Relaxed structures from a DFT study of the reaction O-H* + SiMe3Cl → O-SiMe3* + HCl (first ligand exchange) on hydroxylated monoclinic HfO2(-111), with 2.3 terminal OH and 2.3 bridging OH per nm²

They can include metastable forms and reference structures, such as a clean host or a free molecule. Learned potentials proposed many of the starting structures, and made any amorphous part.

A slab (C3H20Hf36O78Si), relaxed in r2SCAN+rVV10 with the first 45 atoms held:
138
Lattice="11.8704 0 0 -4.9449 11.0328 0 0 0 27.5" pbc="T T F"
H 5.751 0.775 6.004
H 0.148 4.439 6
H 6.411 8.122 6.001
O 6.536 0.742 6.556
O 0.933 4.409 6.553
O 7.196 8.091 6.554
H 7.313 2.317 6.789
H 1.708 5.995 6.787
H -3.897 9.674 6.787
O 7.827 3.063 7.194
O 2.221 6.74 7.193
O -3.384 10.418 7.194
O 10.59 0.437 7.717
O 4.985 4.115 7.717
O -0.62 7.793 7.717
O 4.18 0.523 7.891
O -1.425 4.201 7.891
O 4.84 7.878 7.891
O 1.743 1.992 8.309
Hf 9.5 2.307 8.263
O 8.008 5.67 8.308
Hf 3.895 5.984 8.263
O 2.403 9.348 8.307
Hf -1.71 9.662 8.263
Hf 6.26 0.164 8.485
O 8.253 0.694 8.528
Hf 3.756 2.563 8.468
Hf 0.655 3.841 8.484
O 2.648 4.372 8.528
Hf -1.849 6.241 8.467
Hf 6.92 7.519 8.484
O -2.957 8.05 8.527
Hf 4.416 9.918 8.467
Hf 0.508 0.409 8.787
Hf 6.774 4.087 8.787
Hf 1.168 7.764 8.787
O 5.817 2.115 9.188
O 0.213 5.793 9.187
O 6.478 9.47 9.187
O -0.555 2.245 9.378
O 5.71 5.923 9.378
O 0.105 9.6 9.378
O 8.502 3.201 9.728
O 2.897 6.879 9.728
O -2.708 10.556 9.728
O 3.708 2.786 10.427
O -1.911 6.451 10.434
O 4.372 10.134 10.442
O 6.623 0.14 10.8
O 1.007 3.84 10.773
O 7.285 7.525 10.805
O 0.201 0.291 10.949
O 6.469 3.98 10.938
O 0.862 7.663 10.946
Hf 5.497 1.974 11.29
Hf -0.112 5.655 11.281
Hf 6.155 9.336 11.298
Hf -0.27 2.285 11.537
Hf 5.998 5.966 11.546
O 4.221 0.415 11.557
O -1.389 4.084 11.587
O 4.881 7.77 11.569
Hf 0.377 9.642 11.597
O 9.633 1.658 11.711
O 4.037 5.372 11.708
O -1.6 9.036 11.692
Hf -2.69 10.871 11.738
Hf 8.511 3.48 11.755
Hf 2.903 7.187 11.758
Hf 8.354 0.102 12.003
Hf 2.759 3.813 11.964
Hf -2.848 7.469 12.008
O 1.77 1.826 12.312
O 8.022 5.457 12.353
O 2.417 9.152 12.376
O 7.229 1.943 12.51
O 1.631 5.643 12.494
O -3.972 9.321 12.578
O 4.548 2.987 12.833
O -1.074 6.641 12.835
O 5.193 10.254 12.894
O -0.262 2.586 13.557
O 6.029 6.354 13.585
O 0.366 9.939 13.623
O -2.335 10.955 13.838
O 8.814 3.508 13.92
O 3.229 7.212 13.925
O 2.447 3.697 14.053
O -3.214 7.316 14.105
O 3.087 11.025 14.099
Hf 1.499 1.726 14.461
Hf 7.763 5.355 14.492
Hf 2.09 9.058 14.522
Hf -3.52 9.382 14.747
O 0.241 0.151 14.814
O 5.564 1.388 14.826
Hf 7.561 1.911 14.818
Hf 4.506 3.224 14.79
O 0.02 5.037 14.762
Hf 2.006 5.617 14.805
Hf -1.102 6.834 14.789
Hf 5.176 10.583 14.839
Hf -1.251 3.447 15.041
O 6.51 3.772 14.953
O 0.917 7.431 14.997
Hf 5.022 7.168 15.073
O -1.503 8.793 15.177
O 6.403 8.816 15.176
Hf -0.714 10.828 15.196
O 9.678 1.553 15.429
O 4.086 5.287 15.427
O 3.933 9.021 15.544
O 3.249 1.769 15.571
O -2.343 5.296 15.59
O 0.434 2.677 16.099
O 6.704 6.272 16.101
O 1.052 10.052 16.144
O -2.601 10.429 16.442
H 0.953 3.43 16.489
H 1.566 10.792 16.549
O 1.736 4.981 16.727
O 7.326 1.369 16.764
H 1.912 0.153 16.854
H 2.539 4.918 17.249
H 8.138 1.326 17.276
Si 6.826 6.321 17.754
H -2.661 6.919 17.902
H 5.05 8.089 17.871
H -3.641 8.388 17.853
H 6.22 3.93 18.08
H 7.961 4.162 18.074
H 4.352 6.468 18.064
C 5.213 7.098 18.313
C 8.278 7.371 18.252
C 7.018 4.595 18.417
H 8.346 7.453 19.34
H 5.193 7.243 19.396
H 7.03 4.586 19.51

A slab (C3H20Hf36O78Si), relaxed in r2SCAN+rVV10 with the first 45 atoms held:
138
Lattice="11.8704 0 0 -4.9449 11.0328 0 0 0 27.5" pbc="T T F"
H 5.751 0.775 6.004
H 0.148 4.439 6
H 6.411 8.122 6.001
O 6.536 0.742 6.556
O 0.933 4.409 6.553
O 7.196 8.091 6.554
H 7.313 2.317 6.789
H 1.708 5.995 6.787
H -3.897 9.674 6.787
O 7.827 3.063 7.194
O 2.221 6.74 7.193
O -3.384 10.418 7.194
O 10.59 0.437 7.717
O 4.985 4.115 7.717
O -0.62 7.793 7.717
O 4.18 0.523 7.891
O -1.425 4.201 7.891
O 4.84 7.878 7.891
O 1.743 1.992 8.309
Hf 9.5 2.307 8.263
O 8.008 5.67 8.308
Hf 3.895 5.984 8.263
O 2.403 9.348 8.307
Hf -1.71 9.662 8.263
Hf 6.26 0.164 8.485
O 8.253 0.694 8.528
Hf 3.756 2.563 8.468
Hf 0.655 3.841 8.484
O 2.648 4.372 8.528
Hf -1.849 6.241 8.467
Hf 6.92 7.519 8.484
O -2.957 8.05 8.527
Hf 4.416 9.918 8.467
Hf 0.508 0.409 8.787
Hf 6.774 4.087 8.787
Hf 1.168 7.764 8.787
O 5.817 2.116 9.188
O 0.213 5.793 9.187
O 6.478 9.47 9.187
O -0.556 2.245 9.378
O 5.71 5.923 9.378
O 0.104 9.6 9.378
O 8.502 3.201 9.728
O 2.897 6.879 9.728
O -2.708 10.556 9.728
O 3.708 2.786 10.427
O -1.911 6.451 10.434
O 4.372 10.133 10.442
O 6.622 0.14 10.799
O 1.007 3.839 10.773
O 7.286 7.525 10.805
O 0.201 0.291 10.949
O 6.47 3.98 10.938
O 0.862 7.663 10.946
Hf 5.497 1.975 11.29
Hf -0.112 5.655 11.282
Hf 6.155 9.335 11.297
Hf -0.27 2.285 11.537
Hf 5.998 5.967 11.547
O 4.221 0.415 11.556
O -1.389 4.084 11.587
O 4.881 7.77 11.568
Hf 0.377 9.642 11.597
O 9.633 1.658 11.711
O 4.037 5.371 11.709
O -1.6 9.036 11.692
Hf -2.69 10.871 11.737
Hf 8.51 3.481 11.755
Hf 2.903 7.187 11.758
Hf 8.353 0.102 12.001
Hf 2.759 3.813 11.966
Hf -2.847 7.469 12.008
O 1.77 1.826 12.313
O 8.022 5.457 12.353
O 2.416 9.152 12.375
O 7.229 1.943 12.509
O 1.631 5.642 12.494
O -3.971 9.321 12.577
O 4.548 2.986 12.835
O -1.074 6.64 12.835
O 5.194 10.255 12.891
O -0.261 2.587 13.557
O 6.028 6.355 13.585
O 0.367 9.942 13.622
O -2.334 10.955 13.838
O 8.813 3.508 13.919
O 3.229 7.211 13.924
O 2.448 3.697 14.054
O -3.215 7.316 14.106
O 3.088 11.027 14.097
Hf 1.499 1.726 14.461
Hf 7.762 5.355 14.493
Hf 2.089 9.059 14.521
Hf -3.52 9.381 14.746
O 0.241 0.151 14.814
O 5.565 1.389 14.83
Hf 7.562 1.911 14.816
Hf 4.506 3.224 14.793
O 0.02 5.037 14.764
Hf 2.007 5.617 14.806
Hf -1.102 6.834 14.79
Hf 5.176 10.583 14.836
Hf -1.251 3.447 15.041
O 6.51 3.771 14.952
O 0.917 7.432 14.996
Hf 5.021 7.171 15.073
O -1.502 8.793 15.175
O 6.403 8.816 15.173
Hf -0.714 10.827 15.196
O 9.68 1.552 15.427
O 4.086 5.288 15.428
O 3.933 9.024 15.538
O 3.248 1.766 15.572
O -2.344 5.294 15.588
O 0.434 2.678 16.1
O 6.699 6.269 16.102
O 1.052 10.052 16.144
O -2.605 10.42 16.445
H 0.953 3.429 16.491
H 1.567 10.792 16.549
O 1.738 4.988 16.73
O 7.339 1.369 16.764
H 1.904 0.14 16.86
H 8.159 1.307 17.261
H 2.541 4.93 17.253
Si 6.757 6.298 17.757
H 4.31 6.839 17.918
H -3.43 8.13 17.876
H 5.284 8.324 17.904
H 7.417 3.921 18.006
H -2.681 6.535 18.022
H 5.679 4.108 18.15
C 8.323 7.134 18.312
C 5.248 7.292 18.265
C 6.636 4.564 18.418
H 8.348 7.248 19.398
H 5.166 7.342 19.354
H 6.722 4.543 19.507

A slab (C3H20Hf36O78Si), relaxed in r2SCAN+rVV10 with the first 45 atoms held:
138
Lattice="11.8704 0 0 -4.9449 11.0328 0 0 0 27.5" pbc="T T F"
H 5.751 0.775 6.004
H 0.148 4.439 6
H 6.411 8.122 6.001
O 6.536 0.742 6.556
O 0.933 4.409 6.553
O 7.196 8.091 6.554
H 7.313 2.317 6.789
H 1.708 5.995 6.787
H -3.897 9.674 6.787
O 7.827 3.063 7.194
O 2.221 6.74 7.193
O -3.384 10.418 7.194
O 10.59 0.437 7.717
O 4.985 4.115 7.717
O -0.62 7.793 7.717
O 4.18 0.523 7.891
O -1.425 4.201 7.891
O 4.84 7.878 7.891
O 1.743 1.992 8.309
Hf 9.5 2.307 8.263
O 8.008 5.67 8.308
Hf 3.895 5.984 8.263
O 2.403 9.348 8.307
Hf -1.71 9.662 8.263
Hf 6.26 0.164 8.485
O 8.253 0.694 8.528
Hf 3.756 2.563 8.468
Hf 0.655 3.841 8.484
O 2.648 4.372 8.528
Hf -1.849 6.241 8.467
Hf 6.92 7.519 8.484
O -2.957 8.05 8.527
Hf 4.416 9.918 8.467
Hf 0.508 0.409 8.787
Hf 6.774 4.087 8.787
Hf 1.168 7.764 8.787
O 5.817 2.116 9.188
O 0.213 5.793 9.187
O 6.478 9.47 9.187
O -0.556 2.245 9.378
O 5.71 5.923 9.378
O 0.104 9.6 9.378
O 8.502 3.201 9.728
O 2.897 6.879 9.728
O -2.708 10.556 9.728
O 3.7 2.767 10.435
O -1.906 6.449 10.435
O 4.358 10.12 10.436
O 6.614 0.148 10.787
O 1.008 3.826 10.786
O 7.273 7.503 10.79
O 0.205 0.299 10.939
O 6.472 3.977 10.94
O 0.865 7.655 10.939
Hf 5.492 1.976 11.297
Hf -0.116 5.655 11.297
Hf 6.149 9.334 11.301
Hf -0.268 2.277 11.544
Hf 5.999 5.953 11.546
Hf 0.394 9.633 11.548
O 4.225 0.414 11.614
O -1.382 4.091 11.613
O 4.886 7.767 11.626
O 9.625 1.682 11.678
O 4.02 5.359 11.674
O -1.582 9.036 11.683
Hf 8.512 3.493 11.751
Hf 2.905 7.171 11.751
Hf -2.697 10.85 11.751
Hf 8.362 0.117 11.991
Hf 2.756 3.797 11.984
Hf -2.85 7.474 11.991
O 1.772 1.795 12.351
O 8.04 5.471 12.357
O 2.43 9.147 12.357
O 7.237 1.949 12.508
O 1.63 5.628 12.503
O -3.97 9.307 12.503
O 4.553 3.007 12.849
O 5.208 10.366 12.85
O -1.062 6.679 12.852
O -0.272 2.549 13.573
O 5.986 6.19 13.58
O 0.392 9.909 13.576
O 8.802 3.526 13.92
O 3.196 7.196 13.918
O -2.407 10.886 13.923
O 2.427 3.66 14.082
O -3.196 7.33 14.099
O 3.087 11.009 14.091
Hf 1.474 1.685 14.501
Hf 7.742 5.35 14.508
Hf 2.126 9.033 14.512
O -0.006 5.066 14.749
O 6.245 8.739 14.71
O 5.598 1.393 14.754
Hf 7.592 1.923 14.81
Hf 4.498 3.211 14.813
Hf 1.985 5.6 14.809
Hf -1.112 6.888 14.816
Hf -3.613 9.286 14.8
Hf 5.151 10.561 14.822
O 0.241 0.098 14.97
Hf -1.258 3.468 15.035
O 6.512 3.77 15.02
Hf 5.002 7.145 15.021
O 0.904 7.446 15.004
Hf -0.598 10.819 15.044
O -1.531 8.911 15.35
O 9.668 1.573 15.392
O 4.061 5.245 15.41
O 3.262 1.669 15.571
O -2.343 5.335 15.578
O 3.916 9.003 15.573
O 0.414 2.698 16.105
O 6.685 6.397 16.11
O 1.077 10.062 16.104
H 0.931 3.448 16.506
H 7.206 7.116 16.521
H 1.597 10.811 16.503
O 7.328 1.311 16.733
O 1.703 4.999 16.733
O -3.887 8.899 16.747
H 11.053 0.4 17.344
H 8.124 1.25 17.268
H 2.493 4.961 17.279
H 5.209 9.892 17.591
H 2.102 0.624 17.8
C 5.992 10.552 17.986
Si -4.241 9.641 18.16
H -1.919 10.369 18.595
C -2.892 10.868 18.558
H 5.624 10.916 18.95
H 6.716 7.604 19.243
H 1.895 0.326 19.522
C 7.487 8.34 19.488
H -3.441 7.8 19.605
H 7.229 8.777 20.456

A slab (C3ClH21Hf36O78Si), relaxed in r2SCAN+rVV10 with the first 45 atoms held:
140
Lattice="11.8704 0 0 -4.9449 11.0328 0 0 0 27.5" pbc="T T F"
H 5.751 0.775 6.004
H 0.148 4.439 6
H 6.411 8.122 6.001
O 6.536 0.742 6.556
O 0.933 4.409 6.553
O 7.196 8.091 6.554
H 7.313 2.317 6.789
H 1.708 5.995 6.787
H -3.897 9.674 6.787
O 7.827 3.063 7.194
O 2.221 6.74 7.193
O -3.384 10.418 7.194
O 10.59 0.437 7.717
O 4.985 4.115 7.717
O -0.62 7.793 7.717
O 4.18 0.523 7.891
O -1.425 4.201 7.891
O 4.84 7.878 7.891
O 1.743 1.992 8.309
Hf 9.5 2.307 8.263
O 8.008 5.67 8.308
Hf 3.895 5.984 8.263
O 2.403 9.348 8.307
Hf -1.71 9.662 8.263
Hf 6.26 0.164 8.485
O 8.253 0.694 8.528
Hf 3.756 2.563 8.468
Hf 0.655 3.841 8.484
O 2.648 4.372 8.528
Hf -1.849 6.241 8.467
Hf 6.92 7.519 8.484
O -2.957 8.05 8.527
Hf 4.416 9.918 8.467
Hf 0.508 0.409 8.787
Hf 6.774 4.087 8.787
Hf 1.168 7.764 8.787
O 5.817 2.115 9.188
O 0.213 5.793 9.187
O 6.478 9.47 9.187
O -0.555 2.245 9.378
O 5.71 5.923 9.378
O 0.105 9.6 9.378
O 8.502 3.201 9.728
O 2.897 6.879 9.728
O -2.708 10.556 9.728
O 3.697 2.766 10.434
O -1.905 6.444 10.434
O 4.36 10.121 10.435
O 6.614 0.147 10.788
O 1.008 3.825 10.787
O 7.272 7.506 10.79
O 0.205 0.298 10.938
O 6.47 3.98 10.941
O 0.866 7.654 10.938
Hf 5.491 1.978 11.295
Hf -0.112 5.655 11.295
Hf 6.151 9.332 11.297
Hf -0.267 2.276 11.546
Hf 0.391 9.631 11.542
O 4.224 0.413 11.616
O -1.378 4.091 11.619
Hf 5.995 5.959 11.568
O 4.884 7.768 11.614
O 9.626 1.681 11.676
Hf 8.511 3.498 11.748
O 4.021 5.357 11.682
O -1.587 9.037 11.674
Hf 2.911 7.169 11.754
Hf -2.7 10.849 11.751
Hf 8.364 0.119 11.985
Hf 2.755 3.794 11.986
Hf -2.85 7.475 11.984
O 1.77 1.79 12.355
O 8.035 5.476 12.351
O 2.431 9.145 12.355
O 7.237 1.955 12.499
O 1.634 5.629 12.504
O -3.979 9.305 12.514
O 4.547 3.002 12.843
O -1.051 6.686 12.843
O 5.215 10.354 12.854
O -0.28 2.526 13.577
O 5.982 6.232 13.602
O 0.376 9.887 13.572
O 8.808 3.523 13.913
O 3.211 7.196 13.939
O -2.408 10.874 13.922
O 2.417 3.649 14.081
O -3.171 7.341 14.082
O 3.082 11.026 14.074
Hf 1.471 1.678 14.512
Hf 7.736 5.359 14.499
Hf 2.128 9.032 14.496
O 5.598 1.383 14.738
O -0.002 5.067 14.73
Hf 7.59 1.932 14.791
Hf 4.494 3.205 14.806
Hf 1.995 5.598 14.803
Hf -1.103 6.885 14.805
O 6.254 8.749 14.813
Hf -3.618 9.277 14.809
Hf 5.154 10.576 14.818
O 0.248 0.093 15.009
Hf -1.257 3.472 15.03
O 6.508 3.767 14.987
O 0.906 7.448 15.007
Hf -0.601 10.821 15.031
Hf 4.997 7.147 15.117
O 9.655 1.579 15.409
O 4.063 5.211 15.386
O -1.542 8.923 15.415
O 3.9 9.049 15.539
O 3.263 1.656 15.576
O -2.331 5.338 15.565
O 0.416 2.714 16.102
O 6.752 6.361 16.079
O 1.082 10.074 16.1
H 0.934 3.463 16.499
H 7.25 7.093 16.518
H 1.594 10.842 16.471
O 7.293 1.352 16.733
O 1.696 5.021 16.733
O -3.862 8.708 16.762
H -3.033 8.664 17.247
H 8.082 1.364 17.28
H 2.48 5.015 17.289
H 4.65 10.824 17.366
H 6.156 9.816 17.468
Cl 4.411 7.104 17.909
C 5.317 10.256 18.021
H 2.054 9.39 18.181
H 5.751 10.974 18.723
Si 4.355 8.965 18.952
C 2.562 9.372 19.147
H 2.444 10.358 19.607
H 2.061 8.638 19.781
H 6.235 8.285 20.395
C 5.191 8.559 20.56
H 4.696 7.732 21.07
H 5.169 9.429 21.222

A slab (C3ClH21Hf36O78Si), relaxed in r2SCAN+rVV10 with the first 45 atoms held:
140
Lattice="11.8704 0 0 -4.9449 11.0328 0 0 0 27.5" pbc="T T F"
H 5.751 0.775 6.004
H 0.148 4.439 6
H 6.411 8.122 6.001
O 6.536 0.742 6.556
O 0.933 4.409 6.553
O 7.196 8.091 6.554
H 7.313 2.317 6.789
H 1.708 5.995 6.787
H -3.897 9.674 6.787
O 7.827 3.063 7.194
O 2.221 6.74 7.193
O -3.384 10.418 7.194
O 10.59 0.437 7.717
O 4.985 4.115 7.717
O -0.62 7.793 7.717
O 4.18 0.523 7.891
O -1.425 4.201 7.891
O 4.84 7.878 7.891
O 1.743 1.992 8.309
Hf 9.5 2.307 8.263
O 8.008 5.67 8.308
Hf 3.895 5.984 8.263
O 2.403 9.348 8.307
Hf -1.71 9.662 8.263
Hf 6.26 0.164 8.485
O 8.253 0.694 8.528
Hf 3.756 2.563 8.468
Hf 0.655 3.841 8.484
O 2.648 4.372 8.528
Hf -1.849 6.241 8.467
Hf 6.92 7.519 8.484
O -2.957 8.05 8.527
Hf 4.416 9.918 8.467
Hf 0.508 0.409 8.787
Hf 6.774 4.087 8.787
Hf 1.168 7.764 8.787
O 5.817 2.115 9.188
O 0.213 5.793 9.187
O 6.478 9.47 9.187
O -0.555 2.245 9.378
O 5.71 5.923 9.378
O 0.105 9.6 9.378
O 8.502 3.201 9.728
O 2.897 6.879 9.728
O -2.708 10.556 9.728
O 3.698 2.767 10.434
O -1.906 6.443 10.434
O 4.36 10.121 10.435
O 6.614 0.147 10.788
O 1.008 3.824 10.787
O 7.272 7.506 10.79
O 0.205 0.297 10.938
O 6.47 3.981 10.941
O 0.865 7.654 10.938
Hf 5.491 1.978 11.295
Hf -0.112 5.654 11.294
Hf 6.15 9.332 11.297
Hf -0.268 2.275 11.546
Hf 0.392 9.631 11.543
O 4.224 0.412 11.613
O -1.379 4.091 11.619
Hf 5.995 5.959 11.566
O 4.884 7.768 11.615
O 9.626 1.681 11.676
Hf 8.51 3.498 11.749
O 4.022 5.356 11.683
O -1.587 9.037 11.675
Hf 2.91 7.169 11.755
Hf -2.699 10.849 11.751
Hf 8.364 0.12 11.986
Hf 2.755 3.793 11.985
Hf -2.85 7.474 11.984
O 1.771 1.79 12.355
O 8.033 5.476 12.353
O 2.43 9.145 12.356
O 7.236 1.956 12.499
O 1.633 5.627 12.503
O -3.978 9.306 12.515
O 4.548 3 12.845
O -1.053 6.685 12.843
O 5.216 10.356 12.854
O -0.278 2.526 13.576
O 5.983 6.234 13.602
O 0.376 9.892 13.573
O 8.807 3.524 13.914
O 3.208 7.19 13.936
O -2.403 10.876 13.922
O 2.419 3.649 14.081
O -3.172 7.34 14.083
O 3.081 11.03 14.073
Hf 1.473 1.679 14.512
Hf 7.736 5.36 14.502
Hf 2.126 9.031 14.496
O 5.599 1.386 14.747
O -0.004 5.066 14.73
Hf 7.591 1.932 14.795
Hf 4.494 3.207 14.807
Hf 1.993 5.597 14.801
Hf -1.104 6.883 14.805
O 6.259 8.751 14.82
Hf -3.615 9.279 14.804
Hf 5.154 10.58 14.818
O 0.252 0.094 15.008
Hf -1.257 3.47 15.03
O 6.508 3.77 14.989
O 0.905 7.446 15.002
Hf -0.597 10.822 15.036
Hf 4.997 7.148 15.111
O 9.66 1.579 15.408
O 4.062 5.214 15.39
O -1.541 8.922 15.414
O 3.905 9.046 15.514
O 3.263 1.657 15.578
O -2.332 5.338 15.568
O 0.417 2.713 16.102
O 6.747 6.367 16.087
O 1.083 10.066 16.103
H 0.934 3.465 16.495
H 7.254 7.102 16.508
H 1.599 10.819 16.491
O 7.311 1.353 16.738
O 1.695 5.012 16.73
O -3.851 8.71 16.766
H -3.004 8.664 17.221
H 8.114 1.366 17.266
H 2.48 4.99 17.284
H 6.126 9.973 17.3
H 4.403 10.548 17.448
Cl 4.295 7.145 17.907
C 5.309 10.245 17.978
H 10.604 0.06 18.574
Si 4.925 8.805 19.084
H 7.205 7.949 19.253
H 2.603 9.436 19.589
C 6.43 8.203 19.978
C 3.474 9.154 20.184
H 6.213 7.322 20.584
H 6.821 8.985 20.634
H 3.209 8.284 20.786
H 3.703 9.98 20.862

A slab (C3ClH21Hf36O78Si), relaxed in r2SCAN+rVV10 with the first 45 atoms held:
140
Lattice="11.8704 0 0 -4.9449 11.0328 0 0 0 27.5" pbc="T T F"
H 5.751 0.775 6.004
H 0.148 4.439 6
H 6.411 8.122 6.001
O 6.536 0.742 6.556
O 0.933 4.409 6.553
O 7.196 8.091 6.554
H 7.313 2.317 6.789
H 1.708 5.995 6.787
H -3.897 9.674 6.787
O 7.827 3.063 7.194
O 2.221 6.74 7.193
O -3.384 10.418 7.194
O 10.59 0.437 7.717
O 4.985 4.115 7.717
O -0.62 7.793 7.717
O 4.18 0.523 7.891
O -1.425 4.201 7.891
O 4.84 7.878 7.891
O 1.743 1.992 8.309
Hf 9.5 2.307 8.263
O 8.008 5.67 8.308
Hf 3.895 5.984 8.263
O 2.403 9.348 8.307
Hf -1.71 9.662 8.263
Hf 6.26 0.164 8.485
O 8.253 0.694 8.528
Hf 3.756 2.563 8.468
Hf 0.655 3.841 8.484
O 2.648 4.372 8.528
Hf -1.849 6.241 8.467
Hf 6.92 7.519 8.484
O -2.957 8.05 8.527
Hf 4.416 9.918 8.467
Hf 0.508 0.409 8.787
Hf 6.774 4.087 8.787
Hf 1.168 7.764 8.787
O 5.817 2.115 9.188
O 0.213 5.793 9.187
O 6.478 9.47 9.187
O -0.555 2.245 9.378
O 5.71 5.923 9.378
O 0.105 9.6 9.378
O 8.502 3.201 9.728
O 2.897 6.879 9.728
O -2.708 10.556 9.728
O 3.699 2.769 10.434
O -1.904 6.45 10.439
O 4.361 10.121 10.434
O 6.614 0.147 10.784
O 1.005 3.832 10.789
O 7.278 7.504 10.793
O 0.205 0.298 10.939
O 6.47 3.977 10.938
O 0.866 7.654 10.941
Hf 5.491 1.977 11.295
Hf -0.121 5.661 11.308
Hf 6.154 9.33 11.296
Hf -0.269 2.28 11.545
Hf 5.999 5.956 11.543
Hf 0.394 9.632 11.546
O 4.224 0.414 11.611
O -1.384 4.09 11.615
O 4.884 7.769 11.614
O 9.626 1.678 11.676
O 4.019 5.361 11.675
O -1.581 9.037 11.687
Hf -2.698 10.852 11.749
Hf 8.511 3.491 11.752
Hf 2.906 7.172 11.753
Hf 8.361 0.116 11.985
Hf 2.753 3.799 11.983
Hf -2.838 7.469 12.003
O 1.767 1.8 12.346
O 8.034 5.467 12.357
O 2.434 9.148 12.356
O 7.233 1.947 12.501
O 1.628 5.629 12.514
O -3.97 9.305 12.51
O 4.55 3.008 12.846
O 5.212 10.358 12.847
O -1.059 6.668 12.877
O -0.281 2.543 13.579
O 5.979 6.216 13.573
O 0.398 9.914 13.571
O 8.803 3.505 13.916
O 3.201 7.202 13.922
O -2.409 10.9 13.91
O 2.426 3.663 14.081
O -3.187 7.332 14.099
O 3.091 11.017 14.085
Hf 1.474 1.684 14.501
Hf 7.729 5.353 14.499
Hf 2.129 9.037 14.511
O 5.601 1.402 14.747
Hf 7.591 1.926 14.803
Hf 4.495 3.216 14.808
O -0.013 5.069 14.795
Hf 1.978 5.606 14.808
O 6.255 8.749 14.753
Hf -3.617 9.291 14.792
Hf 5.156 10.564 14.81
Hf -1.125 6.887 14.871
O 0.243 0.097 15
O 6.508 3.775 15.013
Hf 5.003 7.146 15.035
O 0.905 7.453 14.99
Hf -0.6 10.832 15.026
Hf -1.263 3.457 15.052
O 9.669 1.562 15.421
O 4.06 5.249 15.413
O -1.548 8.953 15.356
O 3.267 1.67 15.57
O -2.373 5.311 15.554
O 3.92 9.02 15.577
O 0.448 2.7 16.089
O 6.688 6.399 16.101
O 1.071 10.071 16.1
H 0.978 3.453 16.468
H 7.207 7.173 16.458
H 1.587 10.816 16.504
O 7.319 1.35 16.742
O 1.736 4.972 16.739
O -3.872 8.675 16.723
H 8.132 1.281 17.249
H 2.561 4.917 17.229
H -3.053 8.576 17.218
H 9.398 3.841 17.602
Cl -0.842 7.079 17.764
H -0.703 3.775 17.932
H 7.762 6.103 18.341
C -1.689 3.98 18.353
H 10.011 3.242 19.142
Si -1.789 5.696 19.062
C 8.324 6.24 19.267
H 8.246 7.287 19.565
H 7.845 5.631 20.041
H 0.249 5.554 20.438
C -0.79 5.832 20.622
H -0.805 6.85 21.014
H -1.191 5.166 21.39
